Relaxed structures from a DFT study of these cases:
- an O vacancy with added S near the interface of amorphous Al2O3 on amorphous InGaZnO4
- an O vacancy near the interface of amorphous Al2O3 on amorphous InGaZnO4

They can include metastable forms and reference structures, such as a clean host or a free molecule. Learned potentials proposed many of the starting structures, and made any amorphous part.

A periodic cell (Al52Ga20In20O157SZn20, charge +3, net moment 1 μB), relaxed in r2SCAN:
270
Lattice="11 0 0 0 11 0 0 0 25.6374" pbc="T T T"
O 7.564 9.536 0.227
O 0.279 9.947 0.21
O 5.497 7.174 0.338
Ga 8.212 3.857 0.449
In 2.524 3.99 0.597
Zn 3.606 0.557 0.715
Zn 7.157 0.353 0.864
Ga 5.639 5.372 1.084
O 8.857 5.448 1.133
In 3.478 7.54 1.138
O 1.332 7.758 1.144
In 9.406 9.126 1.085
O 5.952 3.314 1.199
In 10.888 6.179 1.238
O 3.801 5.42 1.393
O 9.089 2.721 1.618
O 3.307 9.828 1.587
O 0.419 0.989 1.747
O 3.144 2.229 1.662
Zn 10.988 2.91 1.719
Zn 1.432 9.694 1.87
O 0.909 4.526 2.174
O 5.764 0.361 2.297
O 8.718 10.735 2.355
Ga 5.721 2.178 2.588
O 9.627 7.612 2.559
O 6.34 5.684 2.822
Zn 8.39 5.926 3.024
Ga 10.314 0.347 3.073
O 4.269 7.741 3.088
Ga 2.815 2.073 3.462
Zn 8.815 2.936 3.538
O 0.337 9.782 3.494
In 4.213 9.92 3.507
O 1.017 6.758 3.714
O 7.116 2.148 3.803
O 4.551 2.763 3.909
Zn 4.934 4.788 3.957
Ga 1.286 4.915 4.006
Ga 10.71 8.031 4.019
In 7.321 0 4.151
O 2.87 0.411 4.177
O 9.365 4.617 4.227
O 1.513 3.033 4.265
Zn 2.851 7.152 4.317
In 6.004 7.401 4.319
O 10.033 1.508 4.453
O 5.979 9.465 4.456
O 3.151 5.218 4.602
O 7.916 6.938 4.962
O 2.913 8.887 5.128
Zn 1.554 10.249 5.051
O 8.745 10.07 5.386
Ga 5.703 2.521 5.507
O 6.155 4.332 5.477
Zn 0.125 2.953 5.645
O 10.643 8.185 5.821
O 0.82 4.934 5.934
In 8.295 5.028 5.946
O 6.562 0.98 5.951
O 4.991 6.886 6.103
In 9.724 0.554 6.428
In 2.771 4.162 6.477
O 4.142 2.452 6.618
In 8.62 8.282 6.578
O 0.763 10.792 6.739
Zn 0.244 6.561 6.771
O 9.733 2.635 7.006
In 3.83 8.353 6.952
Zn 2.743 0.985 7.081
O 1.506 2.544 7.128
Zn 5.668 5.447 7.28
O 4.102 10.467 7.329
O 9.348 6.352 7.378
O 1.717 7.703 7.614
O 7.399 4.417 7.734
In 6.295 10.877 7.666
O 6.995 8.88 7.782
Ga 0.757 9.302 7.855
O 8.405 0.432 8.091
O 4.036 4.6 8.123
In 8.064 2.558 8.452
O 6.056 1.889 8.647
Ga 4.402 2.73 8.561
In 0.214 3.059 8.722
O 10.076 9.075 8.654
Zn 8.444 5.546 8.983
O 4.16 8.375 9.064
O 3.259 1.237 9.151
O 5.975 6.169 9.167
Ga 3.817 10.278 9.242
O 1.896 9.807 9.321
O 9.404 3.846 9.567
Zn 2.227 7.679 9.581
In 6.296 8.191 9.637
O 10.81 1.263 9.768
O 1.714 3.894 9.883
O 5.614 10.445 9.884
In 9.295 10.865 9.921
Zn 1.522 0.521 10.101
Ga 4.629 5.293 10.061
O 8.311 7.062 10.238
Ga 9.969 7.903 10.155
O 4.535 3.42 10.386
O 0.499 6.97 10.396
Zn 6.088 1.343 10.559
O 8.04 1.465 10.585
O 3.192 6.389 10.692
Ga 2.83 2.922 11.069
O 9.772 9.372 11.34
In 9.327 2.789 11.494
In 1.268 5.343 11.478
O 2.161 1.331 11.705
O 3.38 9.331 11.811
O 5.459 5.918 11.854
Zn 7.531 6.157 11.875
Ga 4.239 7.501 11.878
O 5.904 8.478 11.917
O 0.055 3.637 12.072
Zn 5.054 10.329 12.247
O 5.277 1.242 12.282
O 8.231 4.425 12.354
O 2.73 4.108 12.469
O 10.112 1.159 12.907
Zn 4.3 4.855 13.035
Ga 0.965 1.203 13.072
Ga 9.785 8.854 13.106
O 8.323 7.633 13.217
Ga 2.289 9.034 13.289
O 3.282 7.277 13.429
O 0.529 8.207 13.512
O 0.706 5.533 13.636
Ga 5.946 2.076 13.717
Ga 6.708 8.373 13.682
Al 0.181 3.902 13.784
O 5.814 3.934 13.902
O 1.492 10.659 13.917
Al 8.049 4.005 14.02
O 6.345 10.133 14.018
O 7.75 2.235 14.127
O 1.077 2.511 14.369
O 9.448 9.841 14.646
Al 0.686 6.871 14.688
In 9.298 0.958 14.848
O 9.699 3.866 14.809
O 7.548 5.405 15.054
O 5.75 7.479 15.111
O 3.123 9.129 15.098
Al 5.784 5.16 15.243
Al 3.707 7.405 15.223
O 5.265 1.339 15.319
O 4.115 5.598 15.253
Al 1.919 10.302 15.623
Al 6.165 10.831 15.597
O 10.23 7.054 15.701
O 2.041 6.708 15.777
O 3.149 3.313 15.875
Al 9.83 8.812 16.042
Al 1.566 2.442 16.081
Al 2.604 5.01 16.121
Al 8.631 6.361 16.116
O 2.268 0.855 16.31
O 7.702 0.337 16.359
Al 4.598 2.56 16.412
O 0.882 4.206 16.407
O 8.161 8.096 16.375
O 0.462 9.532 16.424
O 10.491 1.838 16.511
Al 10.178 3.646 16.566
O 5.803 3.876 16.558
Al 6.39 7.987 16.811
O 5.565 9.679 16.773
O 8.895 4.833 17.179
O 4.153 7.578 17.342
Al 7.127 4.431 17.498
O 6.773 6.19 17.463
O 2.754 10.041 17.752
O 2.768 5.142 17.921
Al 4.256 9.25 17.863
Al 7.726 0.801 18.016
O 4.337 1.77 17.953
O 7.675 2.618 18.007
O 1.664 2.413 18.094
Al 1.037 9.434 18.128
Al 2.645 0.867 18.154
O 10.484 3.398 18.447
Al 2.943 6.807 18.422
Al 1.323 4.199 18.512
Al 10.929 1.664 18.553
O 1.498 7.805 18.609
O 6.734 8.377 18.601
O 10.255 8.926 18.645
O 0.858 0.1 18.839
O 9.295 0.65 18.788
O 0.24 5.636 18.835
O 6.361 0.316 19.104
Al 7.235 6.796 19.139
Al 9.697 4.862 19.2
O 8.947 6.536 19.247
Al 10.784 7.29 19.247
O 6.884 4.31 19.401
Al 4.984 1.426 19.538
S 8.079 3.163 19.501
O 4.557 9.316 19.659
Al 9.513 10.131 19.697
Al 6.358 9.59 19.793
O 3.434 0.652 19.99
O 3.579 6.66 20.105
O 1.865 4.172 20.335
O 0.418 1.87 20.437
O 6.089 6.343 20.418
O 7.997 9.834 20.436
Al 0.87 0.165 20.741
O 5.767 2.488 20.731
O 1.813 9.614 20.752
Al 5.941 4.625 20.985
O 9.763 4.661 20.988
O 0.005 7.386 20.997
Al 3.509 10.069 20.983
Al 2.857 5.411 21.088
Al 4.911 7.477 21.195
O 10.322 10.427 21.179
Al 1.23 2.974 21.489
O 6.125 8.814 21.494
O 4.29 4.533 21.713
Al 1.499 8.128 21.802
Al 0.015 5.761 21.872
O 3.502 8.444 22.022
Al 6.74 1.892 22.106
Al 7.574 9.631 22.131
O 1.784 6.289 22.17
O 7.13 4.834 22.347
O 8.379 2.451 22.43
O 1.043 0.392 22.524
O 2.643 2.459 22.524
Al 8.882 4.326 22.535
O 3.923 10.989 22.599
O 6.778 0.177 22.682
O 0.423 4.005 22.68
Al 4.06 3.353 23.031
O 5.066 6.715 23.001
Al 10.574 10.286 22.958
O 9.684 5.998 23.072
O 8.987 9.172 23.083
Al 2.499 0.838 23.282
O 5.628 2.566 23.259
O 0.662 8.819 23.285
Al 6.486 5.868 23.69
Al 4.087 8.059 23.666
Al 5.303 10.921 23.729
Al 9.222 7.523 23.808
Al 8.889 1.923 24.077
O 10.069 0.623 24.226
O 7.496 7.254 24.151
O 5.345 9.224 24.215
O 9.357 3.692 24.342
Al 0.159 3.989 24.411
O 4.003 3.569 24.76
O 2.775 8.036 24.759
O 2.208 0.535 24.945
Al 0.99 8.393 25.047
Al 5.698 2.72 25.1
O 6.579 4.715 25.056
O 5.165 0.905 25.177
O 7.524 1.986 25.203
O 0.986 5.255 25.241
Al 6.529 8.334 25.207
O 10.21 7.687 25.255
O 0.651 2.616 25.378
Al 0.526 0.776 25.546

A periodic cell (Al52Ga20In20O157SZn20, charge +2), relaxed in r2SCAN:
270
Lattice="11 0 0 0 11 0 0 0 25.6374" pbc="T T T"
O 0.403 9.931 0.244
O 5.684 7.025 0.298
O 7.601 9.558 0.355
Ga 8.428 3.86 0.452
In 2.629 3.923 0.556
Zn 7.017 0.358 0.687
Zn 3.671 0.539 0.681
In 3.629 7.49 1.041
O 1.495 7.742 1.119
In 9.503 9.133 1.088
O 5.774 3.182 1.209
Ga 5.692 5.202 1.217
O 9.073 5.41 1.23
In 0.059 6.181 1.258
O 3.859 5.385 1.382
O 3.445 9.769 1.515
O 9.175 2.677 1.639
O 3.128 2.168 1.653
Zn 0.075 2.88 1.69
O 0.499 0.973 1.764
Zn 1.574 9.659 1.862
O 1.014 4.455 2.197
O 5.81 0.278 2.272
O 8.902 10.629 2.488
Ga 5.818 2.081 2.614
O 9.734 7.608 2.573
O 6.44 5.554 2.907
O 4.426 7.685 3.013
Ga 10.477 0.302 3.133
Zn 8.551 5.883 3.087
In 4.373 9.862 3.426
Ga 2.889 2.006 3.453
Zn 8.903 2.858 3.549
O 0.513 9.735 3.512
O 1.111 6.706 3.653
O 7.234 2.019 3.778
O 4.635 2.662 3.928
Ga 1.402 4.861 3.991
Ga 10.835 8.007 4.006
O 2.981 0.311 4.082
Zn 5.046 4.679 4.066
In 7.481 10.903 4.146
Zn 2.963 7.098 4.182
O 9.429 4.511 4.31
In 6.1 7.319 4.332
O 1.685 2.987 4.383
O 6.123 9.376 4.407
O 10.168 1.46 4.517
O 3.253 5.185 4.582
O 8.007 6.844 4.986
O 3.054 8.788 5.072
Zn 1.733 10.18 5.053
O 8.845 10.043 5.503
Ga 5.692 2.374 5.56
O 6.229 4.158 5.557
Zn 0.125 2.967 5.659
O 10.723 8.108 5.801
O 6.588 0.849 5.916
O 0.88 4.902 5.884
In 8.331 4.932 6.005
O 5.109 6.79 6.122
In 2.791 4.029 6.406
In 9.826 0.538 6.523
O 4.111 2.295 6.604
In 8.727 8.218 6.621
O 0.888 10.729 6.714
Zn 0.316 6.499 6.761
In 3.888 8.243 6.923
O 9.701 2.632 7.018
Zn 2.693 0.912 7.143
O 1.469 2.521 7.186
O 4.129 10.36 7.287
Zn 5.673 5.365 7.388
O 9.438 6.266 7.404
O 1.775 7.645 7.592
In 6.352 10.77 7.637
O 7.43 4.421 7.817
O 7.038 8.761 7.758
Ga 0.821 9.25 7.855
O 4.011 4.492 8.036
O 8.431 0.382 8.133
In 8.063 2.52 8.489
O 6.058 1.844 8.596
Ga 4.396 2.685 8.558
O 10.115 8.999 8.566
In 0.227 3.021 8.816
Zn 8.543 5.486 9.042
O 4.185 8.283 9.036
O 3.314 1.133 9.132
Ga 3.86 10.18 9.187
O 5.924 6.082 9.273
O 1.938 9.724 9.325
O 10.945 1.057 9.483
O 9.407 3.764 9.639
Zn 2.239 7.583 9.565
In 6.297 8.118 9.626
O 5.69 10.342 9.765
O 1.694 3.868 9.99
In 9.339 10.91 9.992
Zn 1.627 0.459 10.129
Ga 9.98 7.869 10.089
O 8.306 7.051 10.201
Ga 4.664 5.256 10.305
O 4.535 3.387 10.372
O 0.478 6.897 10.368
Zn 6.082 1.208 10.488
O 8.023 1.47 10.562
O 3.169 6.372 10.744
Ga 2.876 2.962 11.165
O 9.754 9.331 11.264
In 1.228 5.31 11.578
O 2.137 1.378 11.704
In 9.11 2.837 11.68
O 3.332 9.34 11.797
Zn 7.47 6.241 11.905
Ga 4.184 7.487 11.938
O 5.853 8.454 11.912
O 5.399 5.913 11.99
O 5.198 1.177 12.16
O 10.882 3.704 12.158
Zn 4.966 10.292 12.334
O 8.129 4.545 12.406
O 2.814 4.184 12.511
O 10.069 1.069 12.711
Ga 0.886 1.282 13.025
Ga 9.75 8.857 13.046
O 8.26 7.681 13.17
Ga 2.217 9.091 13.273
Zn 4.316 4.883 13.389
O 0.488 8.204 13.418
O 3.212 7.346 13.477
Ga 5.936 2.027 13.565
O 0.662 5.527 13.702
Ga 6.655 8.384 13.701
O 7.791 2.2 13.774
O 5.846 3.819 13.875
Al 10.91 3.986 13.9
O 1.389 10.713 13.858
Al 7.698 4.077 14.05
O 6.232 10.14 13.981
O 0.841 2.562 14.33
O 9.411 9.839 14.543
In 9.276 0.977 14.72
Al 0.605 6.929 14.664
O 9.406 3.95 14.889
O 7.388 5.564 15.072
O 3.01 9.229 15.075
O 5.265 1.41 15.216
O 5.695 7.585 15.2
O 4.061 5.701 15.312
Al 3.58 7.514 15.283
O 10.148 7.126 15.632
Al 1.8 10.406 15.586
Al 6.139 10.911 15.557
O 2.95 3.382 15.752
Al 5.752 5.693 15.824
O 1.929 6.783 15.779
Al 9.739 8.88 16.003
O 7.791 0.216 16.14
Al 1.284 2.51 16.071
Al 2.43 5.048 16.071
Al 8.6 6.364 16.098
O 2.095 0.963 16.248
Al 4.486 2.693 16.216
O 10.434 1.848 16.413
O 0.635 4.251 16.425
O 8.127 8.122 16.406
O 0.354 9.612 16.375
O 5.648 4.025 16.532
Al 9.705 3.512 16.688
O 5.46 9.762 16.687
Al 6.404 8.21 16.858
O 8.002 2.696 17.168
O 3.953 7.722 17.263
O 8.683 5.027 17.352
O 6.461 6.337 17.487
Al 7.004 4.047 17.616
Al 7.89 1.038 17.691
O 4.213 1.798 17.698
O 2.635 10.162 17.693
Al 4.141 9.389 17.77
O 2.584 5.218 17.851
Al 2.579 1.022 18.063
O 1.483 2.502 18.083
Al 0.915 9.547 18.079
Al 2.747 6.896 18.285
Al 1.104 4.304 18.412
O 6.431 0.456 18.516
O 10.227 3.449 18.529
O 1.358 7.923 18.573
O 6.68 8.61 18.639
O 10.138 9.025 18.615
O 9.28 0.781 18.737
Al 10.848 1.77 18.7
O 0.064 5.738 18.811
O 0.761 0.15 18.884
O 5.959 3.294 19.012
Al 7.14 6.98 19.092
Al 5.123 1.579 19.216
Al 9.494 4.99 19.205
O 8.823 6.708 19.349
Al 10.667 7.405 19.265
O 4.526 9.497 19.592
Al 6.393 10.07 19.726
Al 9.503 10.296 19.662
O 3.39 0.91 19.798
O 3.523 6.788 19.901
S 7.085 3.785 20.175
O 1.809 4.276 20.273
O 0.414 1.919 20.488
O 6.047 6.665 20.45
O 7.992 10.155 20.462
Al 4.788 7.954 20.68
Al 0.891 0.208 20.751
O 5.812 1.05 20.782
O 1.989 9.76 20.822
Al 2.905 5.493 20.939
Al 3.607 10.501 20.87
O 9.72 4.762 20.979
O 0.066 7.482 20.989
O 10.376 10.41 21.155
Al 1.28 3.053 21.449
O 6.065 9.096 21.429
O 4.307 4.612 21.662
Al 5.944 5.399 21.655
Al 0.069 5.816 21.802
Al 1.63 8.181 21.773
Al 6.838 1.771 22.004
O 3.59 8.291 21.991
O 1.839 6.305 22.09
Al 7.604 9.703 22.114
O 2.688 2.498 22.488
O 8.447 2.455 22.457
O 3.932 0.009 22.613
O 1.036 0.452 22.552
Al 8.995 4.335 22.575
O 0.408 4.002 22.653
O 7.35 5.074 22.699
Al 4.139 3.383 22.944
Al 10.617 10.281 22.937
O 6.995 0.168 22.976
O 9.047 9.147 23.023
O 5.736 2.635 23.112
O 9.879 6.016 23.137
O 5.302 6.467 23.181
Al 2.517 0.88 23.28
O 0.758 8.846 23.283
Al 4.243 7.877 23.563
Al 5.367 10.83 23.669
Al 9.383 7.55 23.806
Al 8.899 1.865 24.069
Al 6.696 5.923 24.137
O 5.417 9.127 24.205
O 10.098 0.577 24.282
O 9.444 3.655 24.397
Al 0.241 3.986 24.392
O 7.723 7.313 24.372
O 4.112 3.548 24.695
O 2.914 7.935 24.686
O 2.269 0.535 24.942
Al 5.774 2.686 25.04
Al 1.128 8.389 25.02
O 5.231 0.86 25.113
O 7.561 1.992 25.235
O 6.793 4.624 25.314
O 1.107 5.209 25.259
O 10.351 7.711 25.278
Al 6.618 8.357 25.274
O 0.734 2.6 25.367
Al 0.584 0.755 25.547

A periodic cell (Al52Ga20In20O157SZn20, charge +2), relaxed in r2SCAN:
270
Lattice="11 0 0 0 11 0 0 0 25.6374" pbc="T T T"
O 0.376 9.923 0.236
O 5.679 7.007 0.309
Ga 8.405 3.825 0.411
O 7.591 9.543 0.352
In 2.605 3.917 0.533
Zn 7.008 0.344 0.689
Zn 3.642 0.538 0.684
In 3.616 7.479 1.035
O 1.48 7.732 1.109
In 9.491 9.119 1.08
O 5.776 3.17 1.203
Ga 5.679 5.188 1.203
O 9.055 5.381 1.188
In 0.039 6.166 1.226
O 3.843 5.37 1.365
O 3.43 9.766 1.514
O 3.11 2.173 1.647
O 9.151 2.662 1.622
O 0.474 0.972 1.748
Zn 0.052 2.881 1.669
Zn 1.558 9.651 1.849
O 0.996 4.454 2.184
O 5.815 0.271 2.286
O 8.886 10.616 2.485
Ga 5.815 2.078 2.614
O 9.723 7.582 2.555
O 6.431 5.548 2.893
O 4.413 7.68 3.008
Ga 10.46 0.298 3.122
Zn 8.533 5.861 3.051
Ga 2.878 2.008 3.448
In 4.358 9.86 3.426
Zn 8.898 2.855 3.536
O 0.496 9.727 3.499
O 1.112 6.706 3.652
O 7.226 2.025 3.785
O 4.627 2.66 3.923
Ga 1.395 4.862 3.98
Ga 10.822 7.994 3.989
O 2.963 0.313 4.076
Zn 5.039 4.676 4.056
In 7.463 10.901 4.144
Zn 2.957 7.1 4.191
O 9.416 4.515 4.29
In 6.09 7.316 4.324
O 1.675 2.992 4.376
O 6.105 9.374 4.413
O 10.163 1.461 4.506
O 3.248 5.184 4.577
O 7.997 6.849 4.981
Zn 1.712 10.176 5.045
O 3.048 8.795 5.072
O 8.833 10.049 5.499
Ga 5.694 2.381 5.554
O 6.224 4.167 5.551
Zn 0.129 2.969 5.659
O 10.711 8.11 5.784
O 6.583 0.852 5.919
O 0.878 4.909 5.881
In 8.329 4.941 5.993
O 5.102 6.799 6.121
In 2.792 4.041 6.407
In 9.82 0.544 6.512
O 4.115 2.306 6.605
In 8.719 8.223 6.609
O 0.884 10.736 6.713
Zn 0.317 6.513 6.753
In 3.893 8.262 6.923
O 9.705 2.638 7.014
Zn 2.698 0.921 7.143
O 1.474 2.529 7.187
O 4.132 10.374 7.297
Zn 5.675 5.375 7.383
O 9.436 6.278 7.398
O 1.775 7.664 7.591
In 6.355 10.785 7.648
O 7.433 4.429 7.809
O 7.044 8.777 7.766
Ga 0.827 9.269 7.868
O 4.015 4.502 8.038
O 8.435 0.395 8.131
In 8.07 2.532 8.49
O 6.065 1.852 8.609
Ga 4.403 2.695 8.558
O 10.121 9.016 8.576
In 0.234 3.032 8.819
Zn 8.543 5.499 9.034
O 4.194 8.298 9.037
O 3.319 1.148 9.137
Ga 3.867 10.195 9.199
O 5.934 6.095 9.27
O 1.946 9.739 9.336
O 10.949 1.072 9.496
O 9.412 3.778 9.637
Zn 2.253 7.594 9.563
In 6.305 8.131 9.631
O 5.695 10.36 9.784
O 1.71 3.876 9.989
In 9.344 10.915 9.984
Zn 1.632 0.476 10.136
Ga 9.99 7.879 10.093
O 8.316 7.059 10.207
Ga 4.677 5.265 10.304
O 4.55 3.396 10.374
O 0.492 6.911 10.364
Zn 6.091 1.231 10.512
O 8.037 1.48 10.569
O 3.187 6.387 10.746
Ga 2.89 2.969 11.166
O 9.753 9.341 11.269
In 1.251 5.325 11.572
O 2.152 1.388 11.712
In 9.123 2.851 11.686
O 3.365 9.35 11.805
Zn 7.485 6.256 11.912
Ga 4.21 7.497 11.945
O 5.879 8.465 11.934
O 5.417 5.917 11.991
O 10.896 3.729 12.146
O 5.22 1.207 12.198
O 8.122 4.551 12.417
Zn 4.993 10.313 12.357
O 2.837 4.195 12.509
O 10.091 1.107 12.739
Ga 0.912 1.29 13.046
Ga 9.767 8.866 13.05
O 8.277 7.681 13.2
Ga 2.245 9.098 13.273
Zn 4.333 4.894 13.394
O 0.513 8.218 13.408
O 3.242 7.343 13.485
Ga 5.93 2.063 13.618
O 0.693 5.544 13.695
Ga 6.673 8.401 13.725
O 7.792 2.219 13.782
Al 10.949 3.998 13.886
O 1.413 10.714 13.86
O 5.858 3.858 13.972
O 6.244 10.153 14.016
Al 7.727 4.081 14.069
O 0.899 2.592 14.33
O 9.417 9.868 14.533
In 9.282 1.007 14.736
Al 0.641 6.946 14.656
O 9.447 3.961 14.871
O 7.414 5.533 15.14
O 3.032 9.225 15.075
O 5.722 7.573 15.225
O 5.295 1.445 15.273
O 4.079 5.693 15.327
Al 3.607 7.512 15.294
O 10.174 7.166 15.6
Al 1.814 10.393 15.591
Al 6.162 10.938 15.593
O 2.994 3.373 15.816
Al 5.757 5.662 15.848
O 1.954 6.785 15.784
Al 9.753 8.911 15.985
Al 1.316 2.518 16.08
Al 2.456 5.047 16.088
Al 8.64 6.414 16.078
O 7.81 0.272 16.167
O 2.054 0.946 16.258
Al 4.517 2.686 16.343
O 10.447 1.875 16.411
O 0.666 4.264 16.43
O 8.148 8.154 16.399
O 0.362 9.608 16.371
Al 9.768 3.551 16.672
O 5.656 4.045 16.723
O 5.482 9.772 16.703
Al 6.43 8.228 16.875
O 8.017 2.796 17.171
O 8.83 5.106 17.332
O 3.989 7.719 17.277
O 6.553 6.326 17.509
Al 7.157 4.263 17.607
Al 7.882 1.133 17.707
O 4.163 1.647 17.711
O 2.632 10.127 17.676
Al 4.159 9.396 17.78
O 2.615 5.229 17.862
Al 2.517 0.97 18.076
O 1.492 2.506 18.088
Al 0.916 9.543 18.076
Al 2.77 6.905 18.299
Al 1.16 4.3 18.438
O 6.433 0.542 18.532
O 10.251 3.473 18.528
O 1.372 7.927 18.582
O 10.151 9.042 18.629
O 9.279 0.81 18.739
Al 10.848 1.785 18.697
O 6.698 8.644 18.655
O 0.778 0.164 18.853
O 0.145 5.756 18.863
Al 7.175 7.025 19.12
Al 9.582 5.029 19.181
Al 4.986 1.501 19.292
O 8.857 6.714 19.347
Al 10.695 7.428 19.282
O 5.277 3.247 19.445
O 4.528 9.493 19.602
Al 9.486 10.317 19.659
Al 6.377 10.149 19.772
O 3.291 0.848 19.868
O 3.541 6.786 19.916
S 6.74 3.762 19.967
O 1.838 4.251 20.269
O 0.407 1.915 20.481
O 6.07 6.679 20.451
O 7.992 10.165 20.486
Al 0.914 0.207 20.732
Al 4.809 7.955 20.684
O 5.767 0.795 20.802
O 1.952 9.716 20.809
O 9.658 4.733 20.943
Al 2.905 5.488 20.94
Al 3.585 10.424 20.927
O 0.028 7.477 21.013
O 10.383 10.423 21.136
Al 1.292 3.036 21.438
O 6.076 9.058 21.463
Al 5.914 5.407 21.636
O 4.281 4.645 21.722
Al 0.043 5.793 21.798
Al 1.602 8.167 21.771
Al 6.781 1.655 21.982
O 3.589 8.331 21.979
O 1.822 6.307 22.07
Al 7.604 9.665 22.127
O 8.371 2.412 22.387
O 1.041 0.438 22.539
O 2.675 2.486 22.497
Al 8.914 4.293 22.513
O 0.41 4.01 22.613
O 7.295 5.043 22.679
O 3.908 10.977 22.659
Al 4.124 3.369 22.939
Al 10.616 10.271 22.912
O 6.998 0.124 23.019
O 9.057 9.122 23.011
O 5.689 2.556 23.063
O 9.838 5.983 23.116
O 5.294 6.496 23.172
Al 2.503 0.873 23.291
O 0.754 8.842 23.281
Al 4.229 7.891 23.555
Al 5.352 10.81 23.697
Al 9.371 7.524 23.794
Al 8.852 1.83 24.006
Al 6.674 5.913 24.118
O 10.075 0.565 24.245
O 5.396 9.117 24.239
O 9.405 3.616 24.324
Al 0.201 3.975 24.351
O 7.709 7.298 24.362
O 4.114 3.529 24.689
O 2.899 7.925 24.679
O 2.239 0.536 24.952
Al 5.758 2.667 25.032
Al 1.115 8.381 25.012
O 5.219 0.848 25.136
O 7.544 1.981 25.208
O 1.078 5.19 25.229
O 0.692 2.596 25.342
O 6.766 4.603 25.284
O 10.342 7.69 25.263
Al 6.608 8.336 25.278
Al 0.547 0.752 25.532
